Relaxed structures: I41/amd BaCu2O2(001) on F-43m ZnSe(100)

1 cell of BaCu2O2(001) on 2 of ZnSe(100), with [010] along [001]; the film is strained by −0.8% and −0.8% in the plane and +0.9% along its normal. The learned potential PET-MAD placed the film on the substrate, for up to three pairs of terminations. DFT then relaxed up to 6 Å on each side of the interface, with the rest of the substrate held and the rest of the film rigid, and the same atoms of each slab alone.

The strained slab of I41/amd BaCu2O2(001) alone (8 Ba, 16 Cu and 16 O atoms), relaxed in r2SCAN+rVV10:
40
Lattice="3.9914 3.9914 0 -3.9914 3.9914 0 0 0 32" pbc="T T F"
Cu -1.172 2.007 7.048
O 1.424 4.886 7.01
Ba -0.526 6.678 6.998
O -2.465 4.786 7.41
Cu 0.584 1.749 8.616
Cu -1.501 3.822 8.605
O -0.429 2.816 9.695
Ba 1.503 4.761 9.661
O -0.493 6.762 9.731
Cu -3.478 3.778 10.904
Cu -1.504 5.752 10.9
O -2.491 4.765 12.111
Ba -0.495 2.771 12.209
O 1.502 4.766 12.308
Cu 2.5 3.769 13.475
Cu 0.504 5.765 13.474
O -0.494 6.763 14.64
Ba -2.493 4.768 14.739
O -0.499 2.773 14.836
Cu -1.494 1.772 16.003
Cu 0.501 3.769 16.003
O 1.501 4.765 17.171
Ba -0.495 6.763 17.268
O -2.49 4.766 17.367
Cu 0.504 1.773 18.534
Cu -1.492 3.769 18.535
O -0.494 2.771 19.7
Ba 1.499 4.768 19.799
O -0.499 6.765 19.896
Cu -3.509 3.754 21.123
Cu -1.482 5.78 21.111
O -2.489 4.769 22.284
O 1.565 4.837 22.304
Ba -0.494 2.78 22.358
Cu 2.572 3.754 23.382
Cu 0.478 5.845 23.38
O -0.474 6.791 24.596
O -0.486 2.78 24.974
Cu 0.788 4.06 24.95
Ba -2.551 4.71 25.028

The interface (8 Ba, 16 Cu, 16 O, 14 Se and 14 Zn atoms), relaxed in r2SCAN+rVV10:
68
Lattice="3.9914 3.9914 0 -3.9914 3.9914 0 0 0 53.76" pbc="T T F"
Se -0.01 1.993 6.862
Zn -0.003 0.492 8.588
Zn 0 3.499 8.584
Se -1.997 3.993 9.905
Se 1.991 3.994 9.908
Zn -1.974 5.989 11.335
Zn 1.976 5.99 11.337
Se 0 1.996 12.742
Se 0 5.987 12.742
Zn 0 0 14.153
Zn 0 3.991 14.153
Se -1.996 3.991 15.564
Se 1.996 3.991 15.564
Zn -1.996 1.996 16.975
Zn 1.996 1.996 16.975
Se 0 1.996 18.387
Se 0 5.987 18.387
Zn 0 0 19.798
Zn 0 3.991 19.798
Se 1.992 3.938 21.205
Se -1.984 3.967 21.233
Zn -1.929 1.929 22.609
Zn 1.953 1.984 22.672
Se 0.048 5.922 24.012
Se -0.007 1.746 24.131
Zn -0.48 3.836 25.134
Zn -3.392 3.595 25.705
Se -1.634 4.458 27.061
Cu 1.077 6.887 28.121
Ba 1.623 3.433 28.778
O 0.002 5.655 28.851
O -0.331 1.429 29.056
Cu -1.311 2.414 30.214
Cu -3.345 4.46 30.24
O -2.287 3.463 31.338
O 1.682 3.432 31.427
Ba -0.324 5.427 31.368
Cu 0.683 2.415 32.595
Cu 2.698 4.431 32.594
O -0.297 1.42 33.793
Ba -2.293 3.418 33.89
O -0.297 5.413 33.989
Cu 0.702 4.416 35.157
Cu -1.294 6.411 35.155
O 1.7 3.418 36.322
Ba -0.299 1.423 36.42
O -2.297 3.42 36.518
Cu -1.297 4.416 37.684
Cu 0.699 6.41 37.685
Ba 1.698 3.418 38.95
O -0.297 5.411 38.852
O -0.297 1.421 39.049
Cu -1.294 2.42 40.215
Cu -3.29 4.416 40.216
O -2.292 3.418 41.381
Ba -0.299 5.414 41.48
O 1.695 3.42 41.577
Cu 0.712 2.435 42.792
Cu 2.676 4.4 42.805
O -0.295 1.425 43.965
Ba -2.292 3.426 44.04
O -0.233 5.484 43.985
Cu 0.774 4.4 45.064
Cu -1.32 6.492 45.061
O 1.719 3.446 46.277
Cu -1.01 4.706 46.632
Ba -0.357 1.365 46.709
O -2.284 3.427 46.656
